Relaxed structures from a DFT study of SiF4 adsorbed on Si-terminated tetragonal MoSi2(112) precovered with 14.5 F per nm²

They can include metastable forms and reference structures, such as a clean host or a free molecule. Learned potentials proposed many of the starting structures, and made any amorphous part.

A slab (F22Mo24Si61), relaxed in rev-vdW-DF2 with the first 48 atoms held:
107
Lattice="12.8556 0 0 -3.222 9.6417 0 0 0 27.5" pbc="T T F"
Si 3.178 3.18 6
Si 9.606 3.18 6
Si -0.039 6.394 6
Si 6.389 6.394 6
Si 3.172 9.608 6
Si 9.6 9.608 6
Si 5.609 2.397 6.673
Si 12.036 2.397 6.673
Si 2.392 5.611 6.673
Si 8.82 5.611 6.673
Si -0.825 8.825 6.673
Si 5.603 8.825 6.673
Mo 1.581 1.583 7.321
Mo 8.009 1.583 7.321
Mo 4.793 4.797 7.321
Mo 11.22 4.797 7.321
Mo 1.576 8.011 7.321
Mo 8.004 8.011 7.321
Si 3.982 0.769 7.968
Si 10.41 0.769 7.968
Si 0.765 3.983 7.968
Si 7.193 3.983 7.968
Si 3.977 7.197 7.968
Si 10.404 7.197 7.968
Si 3.196 3.199 8.641
Si 9.624 3.199 8.641
Si -0.02 6.413 8.641
Si 6.407 6.413 8.641
Si 3.191 9.627 8.641
Si 9.619 9.627 8.641
Mo 5.597 2.385 9.289
Mo 12.024 2.385 9.289
Mo 2.38 5.599 9.289
Mo 8.808 5.599 9.289
Mo -0.836 8.813 9.289
Mo 5.591 8.813 9.289
Si 1.57 1.571 9.937
Si 7.997 1.571 9.937
Si 4.781 4.785 9.937
Si 11.209 4.785 9.937
Si 1.564 7.999 9.937
Si 7.992 7.999 9.937
Si 4 0.787 10.609
Si 10.428 0.787 10.609
Si 0.784 4.001 10.609
Si 7.212 4.001 10.609
Si 3.995 7.215 10.609
Si 10.423 7.215 10.609
Mo 3.186 3.187 11.233
Mo 9.594 3.174 11.23
Mo -0.035 6.404 11.234
Mo 6.39 6.38 11.222
Mo 3.186 9.614 11.241
Mo 9.597 9.609 11.241
Si 5.551 2.39 11.887
Si 2.35 5.595 11.919
Si 5.62 8.731 11.915
Si 11.969 2.374 12.037
Si -0.869 8.794 12.038
Si 8.77 5.533 12.061
Si 8.033 7.991 12.436
Si 1.596 1.613 12.481
Si 7.998 1.564 12.457
Si -1.612 4.844 12.483
Si 4.806 4.79 12.466
Si 1.617 8.059 12.511
Mo 4.04 0.825 13.141
Mo 10.379 0.765 13.249
Mo 0.826 4.066 13.174
Mo 4 7.172 13.155
Mo 7.164 3.933 13.254
Mo -2.427 7.264 13.269
Si 3.121 9.539 13.818
Si 2.854 2.856 14.11
Si -0.428 5.994 14.312
Si 8.807 9.003 14.43
Si 5.702 2.296 14.519
Si 8.8 2.469 14.547
Si 2.319 5.785 14.532
Si 5.549 5.773 14.539
Si 5.398 9.005 14.502
F 0.889 7.051 14.937
F -0.067 2.979 14.997
F 9.492 6.106 15.043
F 0.055 9.489 15.017
Si 11.382 2.095 15.079
Si 8.088 5.216 15.12
Si -1.427 8.71 15.088
F 0.958 0.508 15.291
F 10.365 3.484 15.304
F 7.074 6.636 15.357
F 2.77 2.748 15.725
F -0.828 5.488 15.794
F 8.418 1.997 16.042
F 5.126 5.2 15.986
F 8.615 8.581 15.974
F 5.574 2.208 16.117
F 2.466 5.523 16.108
F 5.446 8.78 16.098
F 11.458 1.624 16.593
F 8.158 4.75 16.636
F -1.362 8.156 16.576
F 2.506 8.829 16.602
Si 2.934 8.779 18.132
F 3.773 7.476 18.378
F 7.005 0.413 18.468
F 1.626 8.754 19.001

A slab (F22Mo24Si61), relaxed in rev-vdW-DF2 with the first 48 atoms held:
107
Lattice="12.8556 0 0 -3.222 9.6417 0 0 0 27.5" pbc="T T F"
Si 3.178 3.18 6
Si 9.606 3.18 6
Si -0.039 6.394 6
Si 6.389 6.394 6
Si 3.172 9.608 6
Si 9.6 9.608 6
Si 5.609 2.397 6.673
Si 12.036 2.397 6.673
Si 2.392 5.611 6.673
Si 8.82 5.611 6.673
Si -0.825 8.825 6.673
Si 5.603 8.825 6.673
Mo 1.581 1.583 7.321
Mo 8.009 1.583 7.321
Mo 4.793 4.797 7.321
Mo 11.22 4.797 7.321
Mo 1.576 8.011 7.321
Mo 8.004 8.011 7.321
Si 3.982 0.769 7.968
Si 10.41 0.769 7.968
Si 0.765 3.983 7.968
Si 7.193 3.983 7.968
Si 3.977 7.197 7.968
Si 10.404 7.197 7.968
Si 3.196 3.199 8.641
Si 9.624 3.199 8.641
Si -0.02 6.413 8.641
Si 6.407 6.413 8.641
Si 3.191 9.627 8.641
Si 9.619 9.627 8.641
Mo 5.597 2.385 9.289
Mo 12.024 2.385 9.289
Mo 2.38 5.599 9.289
Mo 8.808 5.599 9.289
Mo -0.836 8.813 9.289
Mo 5.591 8.813 9.289
Si 1.57 1.571 9.937
Si 7.997 1.571 9.937
Si 4.781 4.785 9.937
Si 11.209 4.785 9.937
Si 1.564 7.999 9.937
Si 7.992 7.999 9.937
Si 4 0.787 10.609
Si 10.428 0.787 10.609
Si 0.784 4.001 10.609
Si 7.212 4.001 10.609
Si 3.995 7.215 10.609
Si 10.423 7.215 10.609
Mo 3.186 3.188 11.233
Mo 9.594 3.174 11.23
Mo -0.035 6.404 11.234
Mo 6.39 6.38 11.222
Mo 3.186 9.614 11.241
Mo 9.597 9.609 11.241
Si 5.551 2.39 11.887
Si 2.35 5.595 11.92
Si 5.62 8.731 11.914
Si 11.969 2.374 12.037
Si -0.869 8.794 12.038
Si 8.77 5.533 12.061
Si 8.033 7.991 12.436
Si 1.596 1.613 12.481
Si 7.998 1.564 12.457
Si -1.612 4.844 12.484
Si 4.806 4.79 12.466
Si 1.617 8.06 12.511
Mo 4.04 0.825 13.142
Mo 10.379 0.764 13.248
Mo 0.825 4.066 13.174
Mo 4 7.172 13.155
Mo 7.164 3.933 13.254
Mo -2.427 7.264 13.269
Si 3.121 9.538 13.818
Si 2.853 2.855 14.111
Si -0.43 5.993 14.313
Si 8.807 9.003 14.43
Si 5.702 2.296 14.52
Si 8.801 2.469 14.547
Si 2.317 5.787 14.534
Si 5.547 5.771 14.54
Si 5.399 9.005 14.501
F 0.889 7.05 14.938
F -0.067 2.978 14.997
F 9.491 6.107 15.043
F 0.056 9.488 15.018
Si 11.382 2.094 15.079
Si 8.086 5.217 15.121
Si -1.427 8.709 15.088
F 0.959 0.508 15.291
F 10.365 3.484 15.303
F 7.073 6.634 15.36
F 2.771 2.749 15.726
F -0.829 5.487 15.795
F 8.418 1.996 16.042
F 5.124 5.197 15.986
F 8.615 8.581 15.974
F 5.574 2.206 16.118
F 2.466 5.523 16.11
F 5.45 8.784 16.098
F 11.458 1.623 16.593
F 8.159 4.749 16.637
F -1.363 8.155 16.575
F 2.513 8.804 16.613
Si 2.966 8.735 18.134
F 3.843 7.45 18.343
F 7.009 0.383 18.483
F 1.673 8.658 19.022

A slab (F22Mo24Si61), relaxed in rev-vdW-DF2 with the first 48 atoms held:
107
Lattice="12.8556 0 0 -3.222 9.6417 0 0 0 27.5" pbc="T T F"
Si 3.178 3.18 6
Si 9.606 3.18 6
Si -0.039 6.394 6
Si 6.389 6.394 6
Si 3.172 9.608 6
Si 9.6 9.608 6
Si 5.609 2.397 6.673
Si 12.036 2.397 6.673
Si 2.392 5.611 6.673
Si 8.82 5.611 6.673
Si -0.825 8.825 6.673
Si 5.603 8.825 6.673
Mo 1.581 1.583 7.321
Mo 8.009 1.583 7.321
Mo 4.793 4.797 7.321
Mo 11.22 4.797 7.321
Mo 1.576 8.011 7.321
Mo 8.004 8.011 7.321
Si 3.982 0.769 7.968
Si 10.41 0.769 7.968
Si 0.765 3.983 7.968
Si 7.193 3.983 7.968
Si 3.977 7.197 7.968
Si 10.404 7.197 7.968
Si 3.196 3.199 8.641
Si 9.624 3.199 8.641
Si -0.02 6.413 8.641
Si 6.407 6.413 8.641
Si 3.191 9.627 8.641
Si 9.619 9.627 8.641
Mo 5.597 2.385 9.289
Mo 12.024 2.385 9.289
Mo 2.38 5.599 9.289
Mo 8.808 5.599 9.289
Mo -0.836 8.813 9.289
Mo 5.591 8.813 9.289
Si 1.57 1.571 9.937
Si 7.997 1.571 9.937
Si 4.781 4.785 9.937
Si 11.209 4.785 9.937
Si 1.564 7.999 9.937
Si 7.992 7.999 9.937
Si 4 0.787 10.609
Si 10.428 0.787 10.609
Si 0.784 4.001 10.609
Si 7.212 4.001 10.609
Si 3.995 7.215 10.609
Si 10.423 7.215 10.609
Mo 3.192 3.181 11.227
Mo 9.593 3.178 11.221
Mo 6.388 6.382 11.227
Mo 3.177 9.603 11.213
Mo 9.594 9.619 11.239
Mo -0.02 6.417 11.296
Si 5.561 2.35 11.897
Si 2.389 5.583 11.885
Si 5.595 8.735 11.938
Si 11.962 2.373 12.036
Si -0.883 8.829 12.027
Si 8.748 5.54 12.068
Si 7.997 1.567 12.383
Si 1.605 1.62 12.482
Si 4.831 4.765 12.472
Si 11.204 4.81 12.488
Si 8.019 8.027 12.455
Si 1.652 8.071 12.542
Mo 4.046 0.815 13.163
Mo 0.842 4.061 13.163
Mo 4.016 7.146 13.168
Mo 10.406 7.264 13.234
Mo 10.353 0.798 13.255
Mo 7.166 3.907 13.255
Si -0.247 6.213 13.874
Si 2.87 2.834 14.125
Si 2.902 9.291 14.311
Si 5.702 2.266 14.51
Si 2.488 5.604 14.478
Si 5.344 9.018 14.489
Si 8.778 9.063 14.473
Si 8.636 2.28 14.559
Si 5.604 5.763 14.552
F -0.009 2.985 14.966
F 9.543 6.103 15.033
F -0.047 9.535 15.038
Si 11.335 2.258 15.067
Si 8.164 5.17 15.106
F 0.581 7.017 15.093
Si -1.468 8.667 15.073
F 0.829 0.448 15.254
F 10.55 3.697 15.29
F 7.115 6.598 15.314
F 2.714 2.676 15.73
F 2.496 8.965 15.847
F 5.159 5.215 16.002
F 8.561 8.575 15.991
F 8.457 2.026 16.138
F 5.561 2.288 16.108
F 2.453 5.473 16.076
F 5.535 8.745 16.064
F 11.428 1.703 16.556
F 8.218 4.747 16.633
F -1.467 8.109 16.56
F -0.516 5.161 16.928
F 0.867 6.915 18.215
Si 0.079 5.564 18.341
F 1.034 4.416 18.828
F -1.114 5.733 19.35

A slab (F22Mo24Si61), relaxed in rev-vdW-DF2 with the first 48 atoms held:
107
Lattice="12.8556 0 0 -3.222 9.6417 0 0 0 27.5" pbc="T T F"
Si 3.178 3.18 6
Si 9.606 3.18 6
Si -0.039 6.394 6
Si 6.389 6.394 6
Si 3.172 9.608 6
Si 9.6 9.608 6
Si 5.609 2.397 6.673
Si 12.036 2.397 6.673
Si 2.392 5.611 6.673
Si 8.82 5.611 6.673
Si -0.825 8.825 6.673
Si 5.603 8.825 6.673
Mo 1.581 1.583 7.321
Mo 8.009 1.583 7.321
Mo 4.793 4.797 7.321
Mo 11.22 4.797 7.321
Mo 1.576 8.011 7.321
Mo 8.004 8.011 7.321
Si 3.982 0.769 7.968
Si 10.41 0.769 7.968
Si 0.765 3.983 7.968
Si 7.193 3.983 7.968
Si 3.977 7.197 7.968
Si 10.404 7.197 7.968
Si 3.196 3.199 8.641
Si 9.624 3.199 8.641
Si -0.02 6.413 8.641
Si 6.407 6.413 8.641
Si 3.191 9.627 8.641
Si 9.619 9.627 8.641
Mo 5.597 2.385 9.289
Mo 12.024 2.385 9.289
Mo 2.38 5.599 9.289
Mo 8.808 5.599 9.289
Mo -0.836 8.813 9.289
Mo 5.591 8.813 9.289
Si 1.57 1.571 9.937
Si 7.997 1.571 9.937
Si 4.781 4.785 9.937
Si 11.209 4.785 9.937
Si 1.564 7.999 9.937
Si 7.992 7.999 9.937
Si 4 0.787 10.609
Si 10.428 0.787 10.609
Si 0.784 4.001 10.609
Si 7.212 4.001 10.609
Si 3.995 7.215 10.609
Si 10.423 7.215 10.609
Mo 3.188 3.184 11.208
Mo 9.593 3.175 11.225
Mo 6.398 6.388 11.217
Mo 9.59 9.614 11.221
Mo -0.018 6.413 11.298
Mo 3.179 9.61 11.253
Si 5.523 2.396 11.913
Si 2.397 5.56 11.931
Si 5.63 8.732 11.922
Si 11.978 2.357 12.05
Si -0.899 8.84 12.034
Si 8.752 5.54 12.059
Si 7.994 1.569 12.399
Si 4.862 4.811 12.446
Si 1.601 1.629 12.466
Si 11.213 4.801 12.482
Si 8.042 8.034 12.46
Si 1.622 8.035 12.558
Mo 4.017 0.827 13.158
Mo 0.838 4.033 13.171
Mo 4.02 7.166 13.16
Mo 10.408 7.244 13.213
Mo 10.356 0.79 13.266
Mo 7.166 3.918 13.262
Si 3.11 9.51 13.83
Si -0.237 6.183 13.867
Si 2.77 2.74 14.317
Si 5.725 2.229 14.532
Si 5.668 5.857 14.538
Si 5.412 8.976 14.518
Si 8.839 9.087 14.482
Si 8.659 2.321 14.556
Si 2.561 5.53 14.565
F -0.068 3.01 14.988
F 3.763 4.039 14.987
F 9.614 6.061 15.018
F -0.027 9.487 15.045
F 0.772 0.379 15.123
Si 11.315 2.225 15.102
Si 8.192 5.196 15.071
F 7.245 6.707 15.138
Si -1.42 8.58 15.057
F 0.385 6.975 15.201
F 10.498 3.644 15.393
F 2.343 2.276 15.805
F 8.582 8.592 15.992
F 8.419 2.011 16.121
F 5.553 2.2 16.131
F 5.334 5.57 16.09
F 2.36 5.714 16.148
F 5.462 8.758 16.114
F 11.445 1.645 16.579
F 8.175 4.834 16.615
F -1.516 8.162 16.583
F 2.483 8.807 16.556
Si 2.831 8.697 18.102
F 3.73 7.434 18.343
F 6.809 0.358 18.542
F 1.479 8.559 18.891

A slab (F22Mo24Si61), relaxed in rev-vdW-DF2 with the first 48 atoms held:
107
Lattice="12.8556 0 0 -3.222 9.6417 0 0 0 27.5" pbc="T T F"
Si 3.178 3.18 6
Si 9.606 3.18 6
Si -0.039 6.394 6
Si 6.389 6.394 6
Si 3.172 9.608 6
Si 9.6 9.608 6
Si 5.609 2.397 6.673
Si 12.036 2.397 6.673
Si 2.392 5.611 6.673
Si 8.82 5.611 6.673
Si -0.825 8.825 6.673
Si 5.603 8.825 6.673
Mo 1.581 1.583 7.321
Mo 8.009 1.583 7.321
Mo 4.793 4.797 7.321
Mo 11.22 4.797 7.321
Mo 1.576 8.011 7.321
Mo 8.004 8.011 7.321
Si 3.982 0.769 7.968
Si 10.41 0.769 7.968
Si 0.765 3.983 7.968
Si 7.193 3.983 7.968
Si 3.977 7.197 7.968
Si 10.404 7.197 7.968
Si 3.196 3.199 8.641
Si 9.624 3.199 8.641
Si -0.02 6.413 8.641
Si 6.407 6.413 8.641
Si 3.191 9.627 8.641
Si 9.619 9.627 8.641
Mo 5.597 2.385 9.289
Mo 12.024 2.385 9.289
Mo 2.38 5.599 9.289
Mo 8.808 5.599 9.289
Mo -0.836 8.813 9.289
Mo 5.591 8.813 9.289
Si 1.57 1.571 9.937
Si 7.997 1.571 9.937
Si 4.781 4.785 9.937
Si 11.209 4.785 9.937
Si 1.564 7.999 9.937
Si 7.992 7.999 9.937
Si 4 0.787 10.609
Si 10.428 0.787 10.609
Si 0.784 4.001 10.609
Si 7.212 4.001 10.609
Si 3.995 7.215 10.609
Si 10.423 7.215 10.609
Mo 3.192 3.181 11.227
Mo 9.593 3.178 11.221
Mo 6.388 6.382 11.227
Mo 3.177 9.603 11.213
Mo 9.594 9.619 11.239
Mo -0.02 6.417 11.296
Si 5.561 2.35 11.897
Si 2.389 5.583 11.885
Si 5.595 8.735 11.938
Si 11.962 2.373 12.035
Si -0.883 8.829 12.027
Si 8.748 5.54 12.068
Si 7.997 1.567 12.383
Si 1.605 1.62 12.482
Si 4.83 4.765 12.472
Si 11.204 4.81 12.488
Si 8.019 8.026 12.455
Si 1.652 8.071 12.543
Mo 4.046 0.815 13.163
Mo 0.842 4.061 13.163
Mo 4.016 7.146 13.168
Mo 10.406 7.264 13.234
Mo 10.354 0.798 13.255
Mo 7.167 3.907 13.255
Si -0.247 6.213 13.875
Si 2.87 2.834 14.125
Si 2.902 9.291 14.311
Si 5.702 2.265 14.51
Si 2.488 5.604 14.478
Si 5.344 9.018 14.489
Si 8.779 9.063 14.473
Si 8.637 2.28 14.558
Si 5.604 5.763 14.552
F -0.009 2.985 14.966
F 9.543 6.102 15.033
F -0.046 9.535 15.038
Si 11.335 2.257 15.066
Si 8.164 5.17 15.106
F 0.579 7.016 15.096
Si -1.468 8.667 15.074
F 0.829 0.448 15.254
F 10.548 3.695 15.289
F 7.115 6.598 15.314
F 2.714 2.677 15.73
F 2.496 8.965 15.847
F 5.159 5.215 16.002
F 8.561 8.575 15.99
F 8.457 2.026 16.138
F 5.561 2.288 16.108
F 2.452 5.474 16.075
F 5.535 8.745 16.064
F 11.428 1.703 16.556
F 8.218 4.747 16.633
F -1.467 8.11 16.561
F -0.521 5.149 16.928
F 0.862 6.88 18.243
Si 0.089 5.517 18.344
F 1.061 4.366 18.787
F -1.092 5.647 19.373

A slab (F22Mo24Si61), relaxed in rev-vdW-DF2 with the first 48 atoms held:
107
Lattice="12.8556 0 0 -3.222 9.6417 0 0 0 27.5" pbc="T T F"
Si 3.178 3.18 6
Si 9.606 3.18 6
Si -0.039 6.394 6
Si 6.389 6.394 6
Si 3.172 9.608 6
Si 9.6 9.608 6
Si 5.609 2.397 6.673
Si 12.036 2.397 6.673
Si 2.392 5.611 6.673
Si 8.82 5.611 6.673
Si -0.825 8.825 6.673
Si 5.603 8.825 6.673
Mo 1.581 1.583 7.321
Mo 8.009 1.583 7.321
Mo 4.793 4.797 7.321
Mo 11.22 4.797 7.321
Mo 1.576 8.011 7.321
Mo 8.004 8.011 7.321
Si 3.982 0.769 7.968
Si 10.41 0.769 7.968
Si 0.765 3.983 7.968
Si 7.193 3.983 7.968
Si 3.977 7.197 7.968
Si 10.404 7.197 7.968
Si 3.196 3.199 8.641
Si 9.624 3.199 8.641
Si -0.02 6.413 8.641
Si 6.407 6.413 8.641
Si 3.191 9.627 8.641
Si 9.619 9.627 8.641
Mo 5.597 2.385 9.289
Mo 12.024 2.385 9.289
Mo 2.38 5.599 9.289
Mo 8.808 5.599 9.289
Mo -0.836 8.813 9.289
Mo 5.591 8.813 9.289
Si 1.57 1.571 9.937
Si 7.997 1.571 9.937
Si 4.781 4.785 9.937
Si 11.209 4.785 9.937
Si 1.564 7.999 9.937
Si 7.992 7.999 9.937
Si 4 0.787 10.609
Si 10.428 0.787 10.609
Si 0.784 4.001 10.609
Si 7.212 4.001 10.609
Si 3.995 7.215 10.609
Si 10.423 7.215 10.609
Mo 9.602 3.169 11.228
Mo 6.387 6.383 11.229
Mo 3.18 9.613 11.232
Mo 9.589 9.597 11.235
Mo 3.202 3.19 11.3
Mo -0.032 6.416 11.309
Si 5.604 2.374 11.894
Si 5.549 8.805 11.879
Si 11.98 2.33 12.038
Si 8.81 5.514 12.015
Si 2.392 5.596 11.992
Si -0.912 8.828 12.032
Si 8.028 1.551 12.443
Si 1.568 1.58 12.489
Si 11.186 4.76 12.47
Si 1.611 8.045 12.492
Si 7.982 7.95 12.452
Si 4.831 4.83 12.571
Mo 4.026 7.233 13.127
Mo 10.381 0.75 13.227
Mo 4.068 0.834 13.168
Mo 0.814 4.04 13.2
Mo 7.202 3.942 13.253
Mo 10.381 7.26 13.274
Si 6.379 6.375 13.749
Si -0.356 6.17 13.831
Si 2.986 2.962 13.879
Si 2.899 9.252 14.117
Si 5.698 2.369 14.501
Si 8.853 2.456 14.493
Si 5.771 8.659 14.51
Si 8.653 8.86 14.498
F -0.053 2.938 15.015
F 0.033 9.411 15.02
Si 11.401 2.035 15.058
Si 1.847 5.349 15.083
F 3.23 6.262 15.096
Si -1.493 8.719 15.096
F 3.646 3.711 15.24
F 9.299 6.024 15.153
F 0.831 6.81 15.225
F 10.408 3.446 15.251
F 0.987 0.517 15.404
Si 7.952 5.068 15.454
F 2.761 9.101 15.728
F 8.428 1.813 15.912
F 5.665 2.227 16.098
F 8.494 8.477 16.052
F 5.595 8.613 16.101
F 6.914 6.033 16.251
F -1.41 8.055 16.545
F 11.449 1.579 16.58
F 1.69 4.876 16.588
F 8.482 4.256 16.731
F -1.174 5.222 16.849
Si -1.544 5.522 18.361
F 9.948 6.297 18.426
F -0.396 6.384 19
F 11.19 4.151 19.118

A slab (F18Mo24Si60), relaxed in rev-vdW-DF2 with the first 48 atoms held:
102
Lattice="12.8556 0 0 -3.222 9.6417 0 0 0 27.5" pbc="T T F"
Si 3.178 3.18 6
Si 9.606 3.18 6
Si -0.039 6.394 6
Si 6.389 6.394 6
Si 3.172 9.608 6
Si 9.6 9.608 6
Si 5.609 2.397 6.673
Si 12.036 2.397 6.673
Si 2.392 5.611 6.673
Si 8.82 5.611 6.673
Si -0.825 8.825 6.673
Si 5.603 8.825 6.673
Mo 1.581 1.583 7.321
Mo 8.009 1.583 7.321
Mo 4.793 4.797 7.321
Mo 11.22 4.797 7.321
Mo 1.576 8.011 7.321
Mo 8.004 8.011 7.321
Si 3.982 0.769 7.968
Si 10.41 0.769 7.968
Si 0.765 3.983 7.968
Si 7.193 3.983 7.968
Si 3.977 7.197 7.968
Si 10.404 7.197 7.968
Si 3.196 3.199 8.641
Si 9.624 3.199 8.641
Si -0.02 6.413 8.641
Si 6.407 6.413 8.641
Si 3.191 9.627 8.641
Si 9.619 9.627 8.641
Mo 5.597 2.385 9.289
Mo 12.024 2.385 9.289
Mo 2.38 5.599 9.289
Mo 8.808 5.599 9.289
Mo -0.836 8.813 9.289
Mo 5.591 8.813 9.289
Si 1.57 1.571 9.937
Si 7.997 1.571 9.937
Si 4.781 4.785 9.937
Si 11.209 4.785 9.937
Si 1.564 7.999 9.937
Si 7.992 7.999 9.937
Si 4 0.787 10.609
Si 10.428 0.787 10.609
Si 0.784 4.001 10.609
Si 7.212 4.001 10.609
Si 3.995 7.215 10.609
Si 10.423 7.215 10.609
Mo 3.186 3.188 11.233
Mo 9.594 3.174 11.23
Mo -0.034 6.404 11.233
Mo 6.39 6.38 11.222
Mo 3.186 9.614 11.242
Mo 9.597 9.608 11.241
Si 5.55 2.391 11.887
Si 2.35 5.595 11.92
Si 5.621 8.73 11.916
Si 11.969 2.374 12.037
Si -0.869 8.795 12.037
Si 8.77 5.533 12.061
Si 8.034 7.991 12.436
Si 1.596 1.613 12.481
Si 7.997 1.563 12.459
Si -1.611 4.844 12.484
Si 4.806 4.791 12.466
Si 1.616 8.059 12.508
Mo 4.04 0.825 13.141
Mo 10.38 0.764 13.248
Mo 0.826 4.066 13.173
Mo 3.999 7.172 13.158
Mo 7.164 3.933 13.253
Mo -2.425 7.263 13.268
Si 3.122 9.54 13.813
Si 2.851 2.852 14.112
Si -0.427 5.993 14.315
Si 8.811 9.005 14.429
Si 5.702 2.299 14.519
Si 8.803 2.471 14.545
Si 2.318 5.779 14.533
Si 5.55 5.773 14.54
Si 5.401 9.005 14.508
F 0.899 7.046 14.946
F -0.066 2.978 14.996
F 9.493 6.107 15.04
F 0.059 9.483 15.021
Si 11.382 2.094 15.079
Si 8.088 5.218 15.119
Si -1.426 8.707 15.087
F 0.959 0.507 15.284
F 10.367 3.485 15.301
F 7.076 6.637 15.354
F 2.765 2.738 15.725
F -0.828 5.486 15.795
F 8.421 2 16.041
F 5.133 5.196 15.986
F 8.618 8.582 15.972
F 5.576 2.199 16.114
F 2.476 5.503 16.104
F 5.44 8.777 16.099
F 11.46 1.624 16.592
F 8.161 4.751 16.634
F -1.372 8.154 16.574
